Relaxed structures from a DFT study of Ta substituting for Rh at the Σ3 (112)[1-10] symmetric tilt grain boundary in CsCl-type RhAl

They can include metastable forms and reference structures, such as a clean host or a free molecule. Learned potentials proposed many of the starting structures, and made any amorphous part.

A periodic cell (Al96Rh95Ta, net moment 2.2 μB), relaxed in r2SCAN with the first 24 atoms held:
192
Lattice="8.4246 5.159 0 -8.4246 5.159 0 0 0 29.5467" pbc="T T T"
Rh -2.107 2.631 0
Rh 2.106 2.631 0
Al -6.319 5.204 0
Al -2.106 5.204 0
Al 2.106 5.204 0
Al 6.318 5.204 0
Rh -2.106 7.79 0
Rh 2.106 7.79 0
Al 0 1.769 1.339
Al -4.212 6.928 1.339
Al 0 6.928 1.339
Al 4.212 6.928 1.339
Rh -4.213 4.329 1.374
Rh 0 4.329 1.374
Rh 4.213 4.329 1.374
Rh 0 9.488 1.374
Al 0 1.769 28.207
Rh -4.213 4.329 28.173
Rh 0 4.329 28.173
Rh 4.213 4.329 28.173
Al -4.212 6.928 28.207
Al 0 6.928 28.207
Al 4.212 6.928 28.207
Rh 0 9.488 28.173
Al -2.105 3.461 2.478
Al 2.107 3.461 2.477
Rh -6.317 6.054 2.506
Rh -2.105 6.055 2.506
Rh 2.107 6.055 2.506
Rh 6.32 6.054 2.506
Al -2.105 8.62 2.478
Al 2.107 8.62 2.477
Al 0.002 0.019 3.723
Al -4.21 5.177 3.722
Al 0.002 5.177 3.723
Al 4.215 5.178 3.722
Rh -4.211 2.592 3.77
Rh 0.002 2.592 3.77
Rh 4.213 2.592 3.77
Rh 0.002 7.751 3.77
Al -2.103 1.729 4.937
Al 2.109 1.728 4.939
Rh -6.315 4.312 4.946
Rh -2.103 4.313 4.946
Rh 2.109 4.312 4.947
Rh 6.321 4.312 4.947
Al -2.103 6.885 4.934
Al 2.109 6.887 4.939
Rh 0.004 0.863 6.166
Al -4.209 3.449 6.167
Al 0.005 3.449 6.166
Al 4.215 3.448 6.164
Rh -4.208 6.02 6.168
Rh 0.005 6.02 6.168
Rh 4.217 6.022 6.166
Al 0.006 8.607 6.163
Rh -2.1 2.587 7.37
Rh 2.11 2.58 7.375
Al -6.312 5.159 7.374
Al -2.101 5.161 7.378
Al 2.11 5.159 7.375
Al 6.323 5.167 7.379
Rh -2.101 7.737 7.368
Rh 2.112 7.74 7.375
Al -0.001 1.717 8.588
Rh -4.206 4.299 8.588
Rh 0.007 4.299 8.588
Rh 4.212 4.297 8.575
Al -4.203 6.875 8.595
Al 0.003 6.875 8.595
Al 4.226 6.876 8.587
Rh 0.012 9.456 8.575
Al -2.099 3.432 9.815
Al 2.118 3.429 9.822
Rh -6.302 6.011 9.796
Rh -2.099 6.002 9.806
Rh 2.104 6.011 9.796
Rh 6.326 6.011 9.805
Al -2.099 8.579 9.773
Al 2.109 8.588 9.822
Rh 0.019 2.579 10.991
Al -8.348 5.166 10.99
Al -4.211 5.152 11.04
Al 0.014 5.151 11.04
Al 4.15 5.168 10.992
Rh -4.201 7.733 11.004
Rh 0.006 7.731 11.003
Rh 4.208 7.739 10.991
Al 2.112 1.692 12.294
Al -2.099 1.812 12.277
Rh -6.301 4.262 12.263
Rh -2.098 4.281 12.257
Rh 2.104 4.26 12.263
Ta 6.326 4.321 12.321
Al -2.097 6.803 12.3
Al 2.116 6.851 12.293
Rh -0.004 0.82 13.387
Al -4.209 3.38 13.443
Al 0.012 3.378 13.443
Rh -4.215 5.963 13.412
Rh 0.021 5.962 13.413
Rh 4.229 5.981 13.388
Al 4.139 3.337 13.496
Al 0.089 8.494 13.495
Rh -2.098 2.546 14.785
Rh 2.104 2.526 14.806
Al -6.311 5.117 14.782
Al -2.096 5.115 14.785
Al 2.118 5.117 14.783
Rh -2.097 7.679 14.794
Rh 2.126 7.686 14.806
Al 6.327 5.123 14.901
Al -4.202 3.396 16.124
Al 0.006 3.396 16.123
Al 4.226 3.39 16.148
Al 0.002 8.549 16.147
Rh 0.014 0.832 16.155
Rh -4.196 5.994 16.167
Rh 0.002 5.993 16.167
Rh 4.215 5.992 16.156
Al -2.098 1.704 17.271
Al 2.117 1.701 17.273
Rh -6.309 4.269 17.3
Rh -2.099 4.264 17.301
Rh 2.112 4.269 17.301
Rh 6.326 4.269 17.324
Al -2.098 6.857 17.28
Al 2.11 6.86 17.274
Al -4.206 5.146 18.515
Al 0.007 5.146 18.515
Al 4.215 5.151 18.517
Al 0.011 10.31 18.516
Rh -4.205 2.574 18.562
Rh 0.007 2.574 18.562
Rh -4.205 7.732 18.57
Rh 0.007 7.732 18.57
Al -2.1 3.436 19.733
Al 2.111 3.438 19.732
Rh -6.312 6.013 19.742
Rh -2.1 6.01 19.744
Rh 2.112 6.013 19.742
Rh 6.325 6.014 19.747
Al -2.1 8.594 19.745
Al 2.114 8.597 19.732
Al 0.005 1.718 20.96
Rh -4.207 4.304 20.963
Rh 0.005 4.304 20.963
Rh 4.217 4.303 20.963
Al -4.207 6.875 20.964
Al 0.006 6.875 20.963
Al 4.218 6.877 20.96
Rh 0.006 9.463 20.963
Rh -2.102 2.584 22.173
Rh 2.11 2.583 22.171
Al -6.314 5.162 22.171
Al -2.102 5.162 22.172
Al 2.11 5.162 22.171
Al 6.323 5.163 22.172
Rh -2.102 7.742 22.175
Rh 2.111 7.742 22.171
Rh 0.004 0.863 23.38
Al -4.209 3.449 23.381
Al 0.003 3.449 23.381
Al 4.215 3.45 23.381
Rh -4.209 6.022 23.381
Rh 0.004 6.022 23.381
Rh 4.215 6.022 23.38
Al 0.004 8.609 23.381
Al -2.104 1.728 24.609
Al 2.108 1.728 24.609
Rh -6.316 4.312 24.599
Rh -2.104 4.313 24.601
Rh 2.109 4.312 24.599
Rh 6.321 4.313 24.6
Al -2.104 6.887 24.61
Al 2.109 6.887 24.609
Al 0.002 0.019 25.824
Rh -4.211 2.592 25.776
Rh 0.001 2.592 25.776
Rh 4.214 2.593 25.776
Al -4.21 5.178 25.825
Al 0.002 5.178 25.825
Al 4.214 5.178 25.824
Rh 0.002 7.751 25.776
Rh -6.317 6.055 27.04
Rh -2.105 6.055 27.041
Rh 2.107 6.054 27.04
Rh 6.319 6.055 27.04
Al -2.106 3.461 27.07
Al 2.107 3.461 27.069
Al -2.105 8.62 27.07
Al 2.107 8.62 27.069

A slab (Al96Rh95Ta), relaxed in r2SCAN with the first 24 atoms held:
192
Lattice="8.4246 5.159 0 -8.4246 5.159 0 0 0 41.01" pbc="T T F"
Rh -4.213 4.344 18.525
Rh 0 4.344 18.525
Rh 4.213 4.344 18.525
Rh 0 9.503 18.525
Al 0 1.785 18.557
Al -4.212 6.944 18.557
Al 0 6.944 18.557
Al 4.212 6.944 18.557
Rh -2.107 2.648 19.896
Rh 2.106 2.648 19.896
Al -6.319 5.22 19.896
Al -2.106 5.22 19.896
Al 2.106 5.22 19.896
Al 6.318 5.22 19.896
Rh -2.106 7.807 19.896
Rh 2.106 7.807 19.896
Al 0 1.784 21.236
Al -4.212 6.943 21.236
Al 0 6.943 21.236
Al 4.212 6.943 21.236
Rh -4.213 4.344 21.27
Rh 0 4.344 21.27
Rh 4.213 4.344 21.27
Rh 0 9.503 21.27
Al -4.217 3.418 6.515
Al -0.005 3.418 6.515
Al 4.208 3.418 6.515
Al -0.005 8.577 6.515
Rh -0.005 0.829 6.591
Rh -4.217 5.988 6.591
Rh -0.005 5.988 6.591
Rh 4.208 5.988 6.591
Al -2.112 1.671 7.528
Al 2.101 1.671 7.528
Al -2.112 6.83 7.528
Al 2.101 6.83 7.528
Rh -6.323 4.226 7.654
Rh -2.111 4.226 7.654
Rh 2.101 4.226 7.654
Rh 6.314 4.226 7.654
Rh -0.007 2.564 8.917
Al -4.219 5.149 8.86
Al -0.006 5.149 8.86
Al 4.206 5.149 8.86
Rh -4.219 7.723 8.917
Rh -0.006 7.723 8.917
Rh 4.206 7.723 8.917
Al -0.006 10.309 8.86
Al -2.112 3.436 10.04
Al 2.1 3.436 10.04
Al -2.112 8.595 10.04
Al 2.1 8.595 10.04
Rh -6.325 6.019 10.103
Rh -2.112 6.019 10.103
Rh 2.1 6.019 10.103
Rh 6.312 6.019 10.103
Al -0.006 1.719 11.296
Rh -4.218 4.298 11.306
Rh -0.006 4.298 11.306
Rh 4.206 4.298 11.306
Al -4.218 6.878 11.296
Al -0.006 6.878 11.296
Al 4.207 6.878 11.296
Rh -0.006 9.457 11.306
Rh -2.111 2.597 12.523
Rh 2.101 2.597 12.523
Al -6.323 5.169 12.502
Al -2.111 5.169 12.502
Al 2.101 5.169 12.502
Al 6.314 5.169 12.502
Rh -2.111 7.756 12.523
Rh 2.101 7.756 12.523
Rh -0.004 0.872 13.722
Al -4.216 3.459 13.722
Al -0.004 3.459 13.722
Al 4.208 3.459 13.722
Rh -4.216 6.03 13.722
Rh -0.004 6.03 13.722
Rh 4.208 6.03 13.722
Al -0.004 8.618 13.722
Al -2.109 1.741 14.948
Al 2.103 1.741 14.948
Rh -6.321 4.327 14.946
Rh -2.109 4.327 14.946
Rh 2.103 4.327 14.946
Rh 6.315 4.327 14.946
Al -2.109 6.9 14.948
Al 2.103 6.9 14.948
Rh -4.214 2.605 16.124
Rh -0.002 2.605 16.124
Rh 4.21 2.605 16.124
Rh -0.002 7.764 16.124
Al -0.002 0.032 16.169
Al -4.214 5.191 16.169
Al -0.002 5.191 16.169
Al 4.21 5.191 16.169
Al -2.107 3.475 17.414
Al 2.105 3.475 17.414
Rh -6.319 6.068 17.387
Rh -2.107 6.068 17.387
Rh 2.105 6.068 17.387
Rh 6.317 6.068 17.387
Al -2.107 8.634 17.414
Al 2.105 8.634 17.414
Al -2.107 3.475 22.376
Al 2.105 3.475 22.377
Rh -6.319 6.068 22.406
Rh -2.107 6.069 22.406
Rh 2.105 6.068 22.407
Rh 6.317 6.068 22.407
Al -2.107 8.634 22.377
Al 2.105 8.634 22.377
Al -0.002 0.033 23.623
Al -4.214 5.193 23.625
Al -0.002 5.192 23.623
Al 4.21 5.192 23.625
Rh -4.214 2.606 23.673
Rh -0.002 2.607 23.671
Rh 4.211 2.608 23.671
Rh -0.001 7.766 23.67
Al -2.109 1.742 24.841
Al 2.103 1.742 24.839
Al -2.109 6.901 24.839
Al 2.104 6.9 24.841
Rh -6.321 4.325 24.851
Rh -2.109 4.325 24.851
Rh 2.103 4.325 24.851
Rh 6.316 4.326 24.852
Rh -0.004 0.878 26.07
Al -4.216 3.464 26.075
Al -0.003 3.463 26.073
Al 4.208 3.463 26.075
Rh -4.216 6.04 26.072
Rh -0.004 6.037 26.069
Rh 4.208 6.035 26.077
Al -0.004 8.622 26.073
Rh -2.11 2.594 27.282
Rh 2.102 2.595 27.28
Al -6.323 5.173 27.274
Al -2.112 5.173 27.274
Al 2.102 5.173 27.281
Al 6.312 5.173 27.282
Rh -2.112 7.755 27.279
Rh 2.1 7.753 27.282
Al -0.009 1.728 28.499
Rh -4.219 4.32 28.488
Rh -0.004 4.315 28.489
Rh 4.206 4.308 28.505
Al -4.218 6.892 28.52
Al -0.003 6.886 28.499
Al 4.206 6.891 28.509
Rh -0.007 9.474 28.489
Al -2.119 3.45 29.723
Al 2.106 3.438 29.718
Rh -6.328 6.018 29.688
Rh -2.11 6.018 29.687
Rh 2.102 6.017 29.706
Rh 6.309 6.017 29.706
Al -2.119 8.598 29.718
Al 2.106 8.609 29.723
Rh -4.22 2.599 30.901
Rh -0.023 2.581 30.894
Rh 0.008 7.739 30.894
Al -0.015 5.147 30.968
Al 4.205 5.15 30.964
Al -4.22 5.172 30.991
Rh -4.219 7.716 30.962
Al -0.001 10.306 30.968
Al -2.118 1.722 32.135
Al 2.054 1.699 32.086
Rh -6.298 4.312 32.131
Rh -2.145 4.311 32.132
Rh 2.078 4.27 32.115
Rh 6.33 4.27 32.114
Al -2.068 6.857 32.084
Al 2.102 6.881 32.134
Rh 4.204 5.976 33.32
Rh -0.039 0.781 33.358
Al -0.002 3.349 33.429
Rh 0.023 5.94 33.358
Al -0.015 8.508 33.431
Al -4.221 3.323 33.464
Al 4.202 3.577 33.523
Ta -4.218 6.076 33.746
Rh 2.166 2.356 34.391
Rh -2.104 2.528 34.432
Rh -2.184 7.515 34.388
Rh 2.087 7.688 34.431
Al 2.127 5.147 34.499
Al 6.283 5.144 34.499
Al -6.611 4.993 34.684
Al -1.828 4.991 34.683

A slab (Al96Rh95Ta), relaxed in r2SCAN with the first 24 atoms held:
192
Lattice="8.4246 5.159 0 -8.4246 5.159 0 0 0 41.01" pbc="T T F"
Rh -4.213 4.344 18.525
Rh 0 4.344 18.525
Rh 4.213 4.344 18.525
Rh 0 9.503 18.525
Al 0 1.785 18.557
Al -4.212 6.944 18.557
Al 0 6.944 18.557
Al 4.212 6.944 18.557
Rh -2.107 2.648 19.896
Rh 2.106 2.648 19.896
Al -6.319 5.22 19.896
Al -2.106 5.22 19.896
Al 2.106 5.22 19.896
Al 6.318 5.22 19.896
Rh -2.106 7.807 19.896
Rh 2.106 7.807 19.896
Al 0 1.784 21.236
Al -4.212 6.943 21.236
Al 0 6.943 21.236
Al 4.212 6.943 21.236
Rh -4.213 4.344 21.27
Rh 0 4.344 21.27
Rh 4.213 4.344 21.27
Rh 0 9.503 21.27
Al -4.217 3.42 6.516
Al -0.004 3.42 6.516
Al 4.208 3.42 6.516
Al -0.004 8.579 6.516
Rh -0.004 0.83 6.591
Rh -4.217 5.989 6.591
Rh -0.004 5.989 6.591
Rh 4.208 5.989 6.591
Al -2.111 1.672 7.529
Al 2.101 1.672 7.529
Al -2.111 6.831 7.529
Al 2.101 6.831 7.529
Rh -6.323 4.228 7.654
Rh -2.111 4.228 7.654
Rh 2.102 4.228 7.654
Rh 6.314 4.228 7.654
Rh -0.006 2.565 8.917
Al -4.218 5.151 8.861
Al -0.006 5.151 8.861
Al 4.206 5.151 8.861
Rh -4.218 7.724 8.917
Rh -0.006 7.724 8.917
Rh 4.206 7.724 8.917
Al -0.006 10.309 8.861
Al -2.112 3.437 10.04
Al 2.1 3.437 10.04
Al -2.112 8.596 10.04
Al 2.1 8.596 10.04
Rh -6.324 6.02 10.103
Rh -2.112 6.02 10.103
Rh 2.1 6.02 10.103
Rh 6.312 6.02 10.103
Al -0.005 1.72 11.296
Rh -4.218 4.298 11.306
Rh -0.006 4.298 11.306
Rh 4.207 4.298 11.306
Al -4.218 6.878 11.296
Al -0.005 6.878 11.296
Al 4.207 6.878 11.296
Rh -0.006 9.457 11.306
Rh -2.111 2.598 12.524
Rh 2.101 2.598 12.524
Al -6.323 5.17 12.503
Al -2.111 5.17 12.503
Al 2.102 5.17 12.503
Al 6.314 5.17 12.503
Rh -2.111 7.756 12.524
Rh 2.101 7.757 12.524
Rh -0.004 0.872 13.723
Al -4.216 3.459 13.722
Al -0.004 3.459 13.722
Al 4.208 3.459 13.722
Rh -4.216 6.031 13.723
Rh -0.004 6.031 13.723
Rh 4.208 6.031 13.723
Al -0.004 8.618 13.722
Al -2.109 1.741 14.949
Al 2.103 1.741 14.949
Rh -6.321 4.328 14.946
Rh -2.109 4.327 14.946
Rh 2.103 4.327 14.946
Rh 6.316 4.328 14.947
Al -2.109 6.9 14.949
Al 2.103 6.9 14.949
Rh -4.214 2.605 16.124
Rh -0.002 2.605 16.124
Rh 4.21 2.605 16.124
Rh -0.002 7.764 16.124
Al -0.002 0.032 16.169
Al -4.214 5.191 16.169
Al -0.002 5.191 16.17
Al 4.21 5.191 16.17
Al -2.107 3.475 17.414
Al 2.105 3.475 17.414
Rh -6.32 6.068 17.388
Rh -2.107 6.068 17.388
Rh 2.105 6.068 17.388
Rh 6.317 6.068 17.388
Al -2.107 8.634 17.414
Al 2.105 8.634 17.414
Al -2.107 3.474 22.375
Al 2.105 3.475 22.377
Rh -6.32 6.068 22.406
Rh -2.107 6.068 22.405
Rh 2.105 6.068 22.407
Rh 6.317 6.068 22.406
Al -2.107 8.634 22.376
Al 2.105 8.634 22.377
Al -0.002 0.032 23.624
Al -4.215 5.191 23.625
Al -0.002 5.191 23.624
Al 4.21 5.191 23.624
Rh -4.215 2.605 23.672
Rh -0.001 2.605 23.672
Rh 4.209 2.606 23.67
Rh -0.002 7.765 23.671
Al -2.109 1.739 24.838
Al 2.103 1.74 24.842
Rh -2.109 4.323 24.847
Al -2.11 6.898 24.836
Al 2.103 6.899 24.842
Rh -6.322 4.324 24.851
Rh 2.104 4.324 24.851
Rh 6.315 4.324 24.85
Rh -0.004 0.875 26.073
Al -4.219 3.461 26.073
Al -0.002 3.461 26.073
Al 4.207 3.459 26.072
Rh -4.218 6.036 26.071
Rh -0.003 6.036 26.071
Rh 4.207 6.034 26.074
Al -0.004 8.618 26.071
Rh -2.112 2.588 27.276
Rh 2.103 2.591 27.285
Al -6.322 5.172 27.284
Al -2.112 5.165 27.266
Al 2.099 5.172 27.284
Al 6.313 5.171 27.282
Rh -2.112 7.747 27.274
Rh 2.099 7.75 27.285
Al -0.007 1.728 28.507
Rh -4.223 4.313 28.488
Rh -0.003 4.313 28.487
Rh 4.201 4.31 28.488
Al -4.218 6.89 28.522
Al -0.007 6.89 28.522
Al 4.207 6.886 28.507
Rh -0.002 9.468 28.487
Al -2.113 3.42 29.692
Al 2.111 3.432 29.729
Rh -6.313 6.019 29.713
Rh -2.113 5.995 29.677
Rh 2.086 6.019 29.715
Rh 6.311 5.996 29.725
Al -2.114 8.587 29.686
Al 2.087 8.591 29.73
Rh 0.006 2.586 30.903
Rh 4.245 2.605 30.945
Al -8.385 5.177 30.923
Al 4.162 5.174 30.928
Rh 4.189 7.745 30.902
Rh -0.053 7.766 30.945
Al -4.243 5.157 30.973
Al 0.014 5.158 30.973
Al -2.116 1.753 32.133
Rh -2.114 4.246 32.075
Rh -6.325 4.273 32.133
Rh 2.095 4.273 32.132
Al -2.117 6.667 32.087
Al 2.086 1.702 32.19
Al 2.108 6.862 32.19
Ta 6.319 4.161 32.395
Rh -0.093 0.714 33.332
Rh 4.287 5.877 33.332
Al -4.192 3.385 33.448
Rh -4.217 5.943 33.389
Rh -0.01 5.944 33.39
Al -0.036 3.385 33.452
Al 4.02 3.347 33.741
Al 0.181 8.502 33.754
Rh -2.113 7.79 34.307
Rh -2.114 2.545 34.438
Rh 1.948 2.496 34.495
Al -6.32 5.137 34.536
Al -2.113 5.098 34.481
Al 2.094 5.136 34.536
Rh 2.255 7.653 34.497
Al 6.3 5.264 34.844

A slab (Al96Rh95Ta), relaxed in r2SCAN with the first 24 atoms held:
192
Lattice="8.4246 5.159 0 -8.4246 5.159 0 0 0 41.01" pbc="T T F"
Rh -4.213 4.344 18.525
Rh 0 4.344 18.525
Rh 4.213 4.344 18.525
Rh 0 9.503 18.525
Al 0 1.785 18.557
Al -4.212 6.944 18.557
Al 0 6.944 18.557
Al 4.212 6.944 18.557
Rh -2.107 2.648 19.896
Rh 2.106 2.648 19.896
Al -6.319 5.22 19.896
Al -2.106 5.22 19.896
Al 2.106 5.22 19.896
Al 6.318 5.22 19.896
Rh -2.106 7.807 19.896
Rh 2.106 7.807 19.896
Al 0 1.784 21.236
Al -4.212 6.943 21.236
Al 0 6.943 21.236
Al 4.212 6.943 21.236
Rh -4.213 4.344 21.27
Rh 0 4.344 21.27
Rh 4.213 4.344 21.27
Rh 0 9.503 21.27
Al -4.218 3.42 6.512
Al -0.005 3.42 6.512
Al 4.207 3.42 6.512
Al -0.005 8.579 6.512
Rh -0.005 0.83 6.587
Rh -4.218 5.989 6.587
Rh -0.005 5.989 6.587
Rh 4.207 5.989 6.587
Al -2.112 1.672 7.526
Al 2.1 1.672 7.526
Al -2.112 6.831 7.526
Al 2.1 6.831 7.526
Rh -6.324 4.228 7.651
Rh -2.112 4.228 7.651
Rh 2.101 4.228 7.651
Rh 6.313 4.228 7.651
Rh -0.007 2.566 8.915
Al -4.219 5.151 8.857
Al -0.007 5.151 8.857
Al 4.205 5.151 8.857
Rh -4.219 7.725 8.915
Rh -0.007 7.725 8.915
Rh 4.205 7.725 8.915
Al -0.007 10.31 8.857
Al -2.113 3.438 10.038
Al 2.099 3.438 10.038
Al -2.113 8.597 10.038
Al 2.099 8.597 10.038
Rh -6.325 6.021 10.101
Rh -2.113 6.021 10.101
Rh 2.099 6.021 10.101
Rh 6.312 6.021 10.101
Al -0.006 1.72 11.294
Rh -4.219 4.299 11.304
Rh -0.006 4.299 11.304
Rh 4.206 4.299 11.304
Al -4.218 6.879 11.294
Al -0.006 6.879 11.294
Al 4.206 6.879 11.294
Rh -0.006 9.458 11.304
Rh -2.112 2.598 12.522
Rh 2.1 2.598 12.522
Al -6.324 5.17 12.501
Al -2.111 5.17 12.501
Al 2.101 5.17 12.501
Al 6.313 5.17 12.501
Rh -2.112 7.757 12.522
Rh 2.1 7.757 12.522
Rh -0.004 0.873 13.721
Al -4.217 3.46 13.721
Al -0.004 3.46 13.721
Al 4.208 3.46 13.721
Rh -4.217 6.032 13.721
Rh -0.004 6.031 13.721
Rh 4.208 6.032 13.721
Al -0.004 8.619 13.721
Al -2.109 1.742 14.947
Al 2.103 1.742 14.947
Rh -6.322 4.328 14.945
Rh -2.109 4.328 14.945
Rh 2.103 4.328 14.945
Rh 6.315 4.328 14.945
Al -2.109 6.901 14.947
Al 2.103 6.901 14.947
Rh -4.214 2.606 16.123
Rh -0.002 2.606 16.123
Rh 4.21 2.606 16.123
Rh -0.002 7.764 16.123
Al -0.002 0.032 16.169
Al -4.215 5.191 16.169
Al -0.002 5.191 16.169
Al 4.21 5.191 16.169
Al -2.107 3.475 17.413
Al 2.105 3.475 17.413
Rh -6.32 6.068 17.387
Rh -2.107 6.068 17.387
Rh 2.105 6.068 17.387
Rh 6.317 6.069 17.387
Al -2.107 8.634 17.413
Al 2.105 8.634 17.413
Al -2.107 3.475 22.376
Al 2.105 3.476 22.378
Rh -6.32 6.069 22.407
Rh -2.107 6.069 22.406
Rh 2.105 6.069 22.407
Rh 6.317 6.069 22.407
Al -2.107 8.635 22.377
Al 2.106 8.635 22.378
Al -0.002 0.035 23.626
Al -4.215 5.193 23.624
Al -0.001 5.193 23.624
Al 4.21 5.193 23.626
Rh -4.214 2.608 23.672
Rh -0.002 2.608 23.672
Rh 4.21 2.609 23.671
Rh -0.001 7.768 23.671
Al -2.109 1.743 24.844
Al 2.102 1.744 24.841
Rh -2.109 4.327 24.848
Al -2.109 6.903 24.839
Al 2.104 6.902 24.841
Rh -6.321 4.328 24.853
Rh 2.103 4.327 24.853
Rh 6.315 4.327 24.851
Rh -0.005 0.879 26.075
Al -4.216 3.464 26.075
Al -0.005 3.465 26.075
Al 4.207 3.467 26.076
Rh -4.217 6.04 26.07
Rh -0.003 6.04 26.07
Rh 4.209 6.039 26.076
Al -0.003 8.626 26.076
Rh -2.111 2.597 27.285
Rh 2.099 2.598 27.282
Al -6.323 5.178 27.285
Al -2.112 5.171 27.264
Al 2.1 5.178 27.285
Al 6.313 5.176 27.282
Rh -2.112 7.758 27.278
Rh 2.103 7.757 27.281
Al -0.006 1.734 28.514
Rh -4.218 4.319 28.49
Rh -0.008 4.319 28.49
Rh 4.205 4.319 28.498
Al -4.224 6.893 28.501
Al 0 6.893 28.501
Al 4.206 6.893 28.515
Rh -0.005 9.478 28.497
Al -2.113 3.441 29.732
Al 2.09 3.447 29.713
Rh -6.323 6.027 29.709
Rh -2.113 6.014 29.67
Rh 2.097 6.027 29.708
Rh 6.313 6.02 29.706
Al -2.113 8.609 29.713
Al 2.109 8.607 29.714
Rh -4.216 2.591 30.917
Rh -0.011 2.592 30.916
Rh 4.188 2.584 30.9
Rh 0.009 7.744 30.9
Al -0.006 0.005 30.979
Al -4.205 5.167 30.983
Al -0.023 5.168 30.983
Al 4.205 5.165 30.978
Al -2.113 6.867 32.015
Al -2.114 1.686 32.132
Rh 6.311 4.242 32.123
Rh -6.286 4.312 32.096
Rh -2.114 4.291 32.134
Rh 2.059 4.313 32.093
Al 2.112 1.718 32.167
Al 2.084 6.877 32.167
Rh 0.004 0.794 33.35
Al 4.147 3.48 33.437
Rh 4.195 5.953 33.352
Rh -4.057 6.063 33.417
Rh -0.165 6.064 33.413
Al 0.047 8.637 33.445
Al -4.213 3.391 33.507
Al -0.012 3.389 33.503
Rh -2.112 2.392 34.41
Rh 2.111 2.58 34.417
Rh 2.089 7.739 34.418
Al -6.26 5.191 34.484
Al 2.033 5.189 34.483
Al 6.314 5.019 34.611
Al -2.108 4.783 34.704
Ta -2.12 7.405 34.673
